Relaxed surfaces of Ag2PtF6 (R-3)

Miller indices refer to the conventional cell with roughly a = 6.1 Å, c = 15.0 Å. A slab's termination, or an adsorbate's site, needn't be the most stable one. Unless it was free, the lattice is the bulk crystal's, which may come from another functional.

A (0001) slab (4 Ag, 12 F and 2 Pt atoms), relaxed in RPBE:
18
Lattice="6.0919 0 0 -3.046 5.2758 0 0 0 20.52" pbc="T T F"
F -0.67 1.495 6.512
F 2.086 3.948 6.512
F -1.416 5.108 6.512
Ag 3.046 1.759 6.579
Pt 0 0 7.617
F 4.472 0.175 8.75
F 0.962 1.316 8.75
F 3.704 3.785 8.75
Ag 0 3.517 8.919
Ag 0 0 11.601
F -0.962 2.202 11.77
F 1.62 3.342 11.77
F -0.659 5.008 11.77
Pt 0 3.517 12.903
Ag 3.046 1.759 13.941
F 0.67 2.022 14.008
F -1.63 3.684 14.008
F 0.96 4.845 14.008

A (0001) slab with H added as an adsorbate (4 Ag, 12 F, 1 H and 2 Pt atoms, net moment 1 μB), relaxed in RPBE with the first 9 atoms held:
19
Lattice="6.0919 0 0 -3.046 5.2758 0 0 0 20.52" pbc="T T F"
F -0.67 1.495 5.262
Ag 3.046 1.759 5.329
F 2.086 3.948 5.262
F -1.416 5.108 5.262
Pt 0 0 6.367
F 4.472 0.175 7.5
F 0.962 1.316 7.5
F 3.704 3.785 7.5
Ag 0 3.517 7.669
F -0.359 4.467 10.116
Ag -2.79 5.024 10.324
F -0.665 1.843 10.878
F 1.946 2.93 11.041
Pt 0.15 3.431 11.738
F -1.628 3.907 12.454
F 0.951 5.041 12.554
Ag 3.03 1.935 13.168
F 0.654 2.389 13.333
H 3.455 1.675 14.727

A (0001) slab with H added as an adsorbate (4 Ag, 12 F, 1 H and 2 Pt atoms, net moment 1 μB), relaxed in RPBE with the first 9 atoms held:
19
Lattice="6.0919 0 0 -3.046 5.2758 0 0 0 20.52" pbc="T T F"
F -0.67 1.495 5.262
Ag 3.046 1.759 5.329
F 2.086 3.948 5.262
F -1.416 5.108 5.262
Pt 0 0 6.367
F 4.472 0.175 7.5
F 0.962 1.316 7.5
F 3.704 3.785 7.5
Ag 0 3.517 7.669
Ag 3.046 5.268 10.048
F -0.951 2.257 10.287
F 1.577 3.311 10.288
F -0.599 4.966 10.273
Pt 0.007 3.517 11.486
H 0.031 0.017 11.711
Ag 3.051 1.76 12.599
F 0.691 2.093 12.673
F -1.576 3.642 12.66
F 0.904 4.83 12.658

A (0001) slab with H added as an adsorbate (4 Ag, 12 F, 1 H and 2 Pt atoms, net moment 1 μB), relaxed in RPBE with the first 9 atoms held:
19
Lattice="6.0919 0 0 -3.046 5.2758 0 0 0 20.52" pbc="T T F"
F -0.67 1.495 5.262
Ag 3.046 1.759 5.329
F 2.086 3.948 5.262
F -1.416 5.108 5.262
Pt 0 0 6.367
F 4.472 0.175 7.5
F 0.962 1.316 7.5
F 3.704 3.785 7.5
Ag 0 3.517 7.669
H -0.028 3.527 9.404
Ag -0.141 3.567 11.11
F 1.944 0.444 11.63
F 4.539 1.671 11.571
F 2.193 3.308 11.668
Pt 2.922 1.788 12.72
Ag 5.985 0.019 13.764
F 3.634 0.286 13.782
F 3.892 3.111 13.815
F 1.328 1.906 13.877

A (0001) slab (4 Ag, 12 F and 2 Pt atoms), relaxed in RPBE with the first 9 atoms held:
18
Lattice="6.0919 0 0 -3.046 5.2758 0 0 0 20.52" pbc="T T F"
F -0.67 1.495 5.262
Ag 3.046 1.759 5.329
F 2.086 3.948 5.262
F -1.416 5.108 5.262
Pt 0 0 6.367
F 4.472 0.175 7.5
F 0.962 1.316 7.5
F 3.704 3.785 7.5
Ag 0 3.517 7.669
F -0.498 4.479 10.263
Ag 3.197 4.889 10.329
F 1.815 2.884 10.65
F -0.804 1.755 10.72
Pt 0.143 3.219 11.664
F 1.081 4.69 12.595
Ag 3.148 1.562 12.744
F -1.534 3.555 12.656
F 0.799 1.952 13.026

A (0001) slab (4 Ag, 12 F and 2 Pt atoms), relaxed in RPBE:
18
Lattice="6.0478 0 0 -3.0239 5.2375 0 0 0 20.4283" pbc="T T F"
F -0.657 1.488 6.446
Ag 3.024 1.746 6.438
F 2.063 3.924 6.446
F -1.406 5.062 6.446
Pt 0 0 7.566
F 4.441 0.183 8.72
F 0.961 1.3 8.72
F 3.669 3.755 8.72
Ag 0 3.492 9.041
Ag 0 0 11.387
F -0.961 2.192 11.708
F 1.606 3.309 11.708
F -0.645 4.974 11.708
Pt 0 3.492 12.862
Ag 3.024 1.746 13.99
F 0.657 2.003 13.982
F -1.617 3.667 13.982
F 0.96 4.805 13.982

A (0001) slab with H added as an adsorbate (4 Ag, 12 F, 1 H and 2 Pt atoms, net moment 1 μB), relaxed in RPBE with the first 9 atoms held:
19
Lattice="6.0478 0 0 -3.0239 5.2375 0 0 0 20.4283" pbc="T T F"
F -0.657 1.488 5.196
Ag 3.024 1.746 5.188
F 2.063 3.924 5.196
F -1.406 5.062 5.196
Pt 0 0 6.316
F 4.441 0.183 7.47
F 0.961 1.3 7.47
F 3.669 3.755 7.47
Ag 0 3.492 7.791
F -0.554 4.158 10.175
Ag -2.727 5.21 10.528
F 1.986 3.096 11.106
F -0.713 1.668 11.763
Pt 0.261 3.665 11.929
F -1.44 4.28 12.76
Ag 3.343 2.076 13.216
F 1.131 3.304 13.711
H 1.017 4.662 14.515
F 3.96 0.314 14.889

A (0001) slab with H added as an adsorbate (4 Ag, 12 F, 1 H and 2 Pt atoms, net moment 1 μB), relaxed in RPBE with the first 9 atoms held:
19
Lattice="6.0478 0 0 -3.0239 5.2375 0 0 0 20.4283" pbc="T T F"
F -0.657 1.488 5.196
Ag 3.024 1.746 5.188
F 2.063 3.924 5.196
F -1.406 5.062 5.196
Pt 0 0 6.316
F 4.441 0.183 7.47
F 0.961 1.3 7.47
F 3.669 3.755 7.47
Ag 0 3.492 7.791
F -0.756 2.634 10.135
Ag 0.041 0.262 10.25
F 1.694 3.662 10.827
F 2.494 0.149 11.042
Pt -0.064 3.583 11.742
F 0.413 1.805 12.454
F -1.837 3.485 12.606
Ag 2.807 1.572 13.206
F 0.634 4.537 13.318
H 2.796 2.051 14.771

A (0001) slab with H added as an adsorbate (4 Ag, 12 F, 1 H and 2 Pt atoms, net moment 1 μB), relaxed in RPBE with the first 9 atoms held:
19
Lattice="6.0478 0 0 -3.0239 5.2375 0 0 0 20.4283" pbc="T T F"
F -0.657 1.488 5.196
Ag 3.024 1.746 5.188
F 2.063 3.924 5.196
F -1.406 5.062 5.196
Pt 0 0 6.316
F 4.441 0.183 7.47
F 0.961 1.3 7.47
F 3.669 3.755 7.47
Ag 0 3.492 7.791
H 2.968 3.258 8.844
F 2.551 2.872 9.615
F -0.461 4.268 10.476
F 0.187 0.619 10.577
Ag 4.026 1.06 11.238
Pt -2.006 4.471 11.732
F 2.213 0.808 12.773
F -1.239 3.031 12.912
F 2.469 4.664 12.955
Ag 1.056 2.757 13.176
